Relaxed structures: Li2SnF6

One point defect at a time was put into Li2SnF6: F vacancy (site 1 of 2); Li-on-Sn antisite; H interstitial. The perfect cell has 36 atoms. Its lattice was held, and the atoms relaxed.

Li2SnF6 (P42/mnm), relaxed in r2SCAN (VASP):
{"group": "P4_2/mnm", "cell": {"a": 4.682, "c": 9.102}, "sites": [["F", "4f", 0.2002, 0.7998, 0.5], ["F", "8j", 0.1988, 0.8012, 0.1627], ["Li", "4e", 0, 0, 0.3378], ["Sn", "2a", 0, 0, 0]]}

Li2SnF6 (P42/mnm), relaxed in PBEsol (VASP):
{"group": "P4_2/mnm", "cell": {"a": 4.713, "c": 9.194}, "sites": [["F", "4f", 0.2009, 0.7991, 0.5], ["F", "8j", 0.1977, 0.8023, 0.1618], ["Li", "4e", 0, 0, 0.3382], ["Sn", "2a", 0, 0, 0]]}

A neutral F vacancy (site 1 of 2) in Li2SnF6 (P42/mnm), 36-atom cell, spin-polarized, relaxed in r2SCAN (VASP):
{"group": "Imm2", "cell": {"a": 6.622, "b": 18.203, "c": 6.622}, "sites": [["F", "2a", 0, 0, 0.7125], ["F", "2b", 0, 0.5, 0.2944], ["F", "2b", 0, 0.5, 0.6969], ["F", "4d", 0, 0.1682, 0.3044], ["F", "4d", 0, 0.1726, 0.7014], ["F", "4d", 0, 0.3317, 0.2926], ["F", "4d", 0, 0.3322, 0.6957], ["F", "8e", 0.2005, 0.2497, 0.9987], ["F", "8e", 0.2023, 0.0847, 0.9908], ["F", "8e", 0.2051, 0.4206, 0.9922], ["Li", "4d", 0, 0.086, 0.5482], ["Li", "4d", 0, 0.1677, 0.0007], ["Li", "4d", 0, 0.3288, 0.9925], ["Li", "4d", 0, 0.4194, 0.4952], ["Sn", "2a", 0, 0, 0.0226], ["Sn", "2b", 0, 0.5, 0.9965], ["Sn", "4d", 0, 0.2518, 0.4947]]}

A neutral F vacancy (site 1 of 2) in Li2SnF6 (P42/mnm), 36-atom cell, spin-polarized, relaxed in PBEsol (VASP):
{"group": "Imm2", "cell": {"a": 6.666, "b": 18.389, "c": 6.666}, "sites": [["F", "2a", 0, 0, 0.708], ["F", "2b", 0, 0.5, 0.2924], ["F", "2b", 0, 0.5, 0.6962], ["F", "4d", 0, 0.1684, 0.307], ["F", "4d", 0, 0.1731, 0.7018], ["F", "4d", 0, 0.3311, 0.2942], ["F", "4d", 0, 0.3319, 0.6951], ["F", "8e", 0.2012, 0.2498, 0.9995], ["F", "8e", 0.2017, 0.0847, 0.9906], ["F", "8e", 0.204, 0.421, 0.9912], ["Li", "4d", 0, 0.0868, 0.549], ["Li", "4d", 0, 0.1676, 0.0035], ["Li", "4d", 0, 0.3292, 0.993], ["Li", "4d", 0, 0.4194, 0.4942], ["Sn", "2a", 0, 0, 0.0165], ["Sn", "2b", 0, 0.5, 0.995], ["Sn", "4d", 0, 0.2518, 0.4958]]}

A neutral Li-on-Sn antisite in Li2SnF6 (P42/mnm), 36-atom cell, spin-polarized, relaxed in r2SCAN (VASP):
{"group": "C2", "cell": {"a": 19.37, "b": 6.622, "c": 6.622, "beta": 109.99}, "sites": [["F", "4c", 0.0009, 0.5062, 0.7019], ["F", "4c", 0.0185, 0.0403, 0.2519], ["F", "4c", 0.0765, 0.1813, 0.5266], ["F", "4c", 0.0784, 0.7185, 0.0767], ["F", "4c", 0.0824, 0.3148, 0.0771], ["F", "4c", 0.0853, 0.7873, 0.5904], ["F", "4c", 0.165, 0.4904, 0.8643], ["F", "4c", 0.1684, 0.0039, 0.9702], ["F", "4c", 0.1687, 0.4968, 0.4682], ["F", "4c", 0.1728, 0.9974, 0.3699], ["F", "4c", 0.2483, 0.797, 0.7558], ["F", "4c", 0.2487, 0.1978, 0.7565], ["Li", "2b", 0, 0.9627, 0.5], ["Li", "4c", 0.0778, 0.4938, 0.5698], ["Li", "4c", 0.0874, 0.0177, 0.1044], ["Li", "4c", 0.1628, 0.9908, 0.6564], ["Li", "4c", 0.1714, 0.4991, 0.172], ["Sn", "2a", 0, 0.5109, 0], ["Sn", "4c", 0.2477, 0.4974, 0.7536]]}

A neutral Li-on-Sn antisite in Li2SnF6 (P42/mnm), 36-atom cell, spin-polarized, relaxed in PBEsol (VASP):
{"group": "C2", "cell": {"a": 19.56, "b": 6.666, "c": 6.666, "beta": 109.92}, "sites": [["F", "4c", 0.0008, 0.5071, 0.7027], ["F", "4c", 0.0235, 0.0443, 0.2656], ["F", "4c", 0.0777, 0.7194, 0.0772], ["F", "4c", 0.0784, 0.1843, 0.5352], ["F", "4c", 0.0815, 0.3155, 0.0749], ["F", "4c", 0.0849, 0.7887, 0.588], ["F", "4c", 0.1651, 0.4902, 0.864], ["F", "4c", 0.1687, 0.4964, 0.4682], ["F", "4c", 0.1689, 0.0027, 0.9746], ["F", "4c", 0.1744, 0.9969, 0.3727], ["F", "4c", 0.2481, 0.7948, 0.7564], ["F", "4c", 0.2487, 0.1974, 0.7573], ["Li", "2b", 0, 0.9544, 0.5], ["Li", "4c", 0.0781, 0.5, 0.569], ["Li", "4c", 0.0901, 0.0164, 0.1134], ["Li", "4c", 0.162, 0.9871, 0.6581], ["Li", "4c", 0.1718, 0.4969, 0.1721], ["Sn", "2a", 0, 0.5122, 0], ["Sn", "4c", 0.2469, 0.4959, 0.7523]]}

A neutral H interstitial in Li2SnF6 (P42/mnm), 36-atom cell, relaxed in r2SCAN (VASP):
37
Lattice="-4.6824 4.6824 0 -4.6824 -4.6824 0 4.6824 0 9.1017" pbc="T T T"
Sn -4.728 -4.593 0.01
F -6.2 -1.278 0.029
F -1.536 -1.22 0.016
F -7.911 1.394 0.068
Li -2.319 -2.213 1.422
F -5.514 1.18 1.403
Li -2.456 2.318 1.433
F -3.854 -0.925 1.498
F -0.89 1.072 1.517
F -3.905 3.729 1.485
F -6.333 -0.788 2.71
H -6.942 -0.016 2.772
F -3.168 1.423 3.001
F -3.093 -3.513 3.064
F -1.58 -1.381 3.062
Li -0.145 -0.095 3.117
Li -4.495 0.147 3.074
F -3.91 -1.106 4.474
Sn -2.37 -2.361 4.59
F 0.783 -1.006 4.565
F -0.82 0.889 4.566
F -5.56 1.007 4.563
Sn -2.283 2.365 4.675
Li -0.021 -0.039 6.023
F -1.547 -1.338 6.059
Li -4.712 0.001 6.08
F -3.251 1.318 6.109
F 1.438 1.351 6.062
F -1.468 3.407 6.298
F -0.883 -3.582 7.643
F 0.808 -0.99 7.638
F -0.917 1.012 7.617
Li -2.368 -2.283 7.656
F -3.819 -0.928 7.681
Li -2.373 2.384 7.672
Sn -0.036 0.044 9.091
F 1.464 1.35 9.064

A neutral H interstitial in Li2SnF6 (P42/mnm), 36-atom cell, relaxed in PBEsol (VASP):
37
Lattice="-4.7133 4.7133 0 -4.7133 -4.7133 0 4.7133 0 9.1945" pbc="T T T"
Sn -4.753 -4.628 0.009
F -6.235 -1.295 0.034
F -1.534 -1.236 0.01
F -7.969 1.403 0.053
Li -2.338 -2.24 1.423
F -5.562 1.14 1.418
F -3.883 -0.946 1.496
F -0.888 1.065 1.523
Li -2.478 2.334 1.452
F -3.923 3.766 1.495
F -6.383 -0.813 2.859
H -6.995 0.004 2.914
F -3.191 1.421 2.995
F -3.061 -3.572 3.115
F -1.596 -1.395 3.081
Li -0.176 -0.062 3.134
Li -4.517 0.123 3.083
F -3.911 -1.116 4.504
Sn -2.358 -2.361 4.639
F 0.748 -0.988 4.601
F -0.815 0.97 4.585
F -5.555 1.057 4.618
Sn -2.379 2.358 4.72
F -1.561 -1.32 6.116
Li -4.754 -0.002 6.139
Li -0.026 0.012 6.071
F 1.477 1.37 6.108
F -3.281 1.309 6.214
F -1.481 3.413 6.292
F -0.898 -3.626 7.731
Li -2.392 -2.296 7.736
F 0.818 -0.985 7.711
F -0.908 1.014 7.7
Li -2.375 2.396 7.729
F -3.858 -0.942 7.763
Sn -0.034 0.032 9.179
F 1.468 1.35 9.163
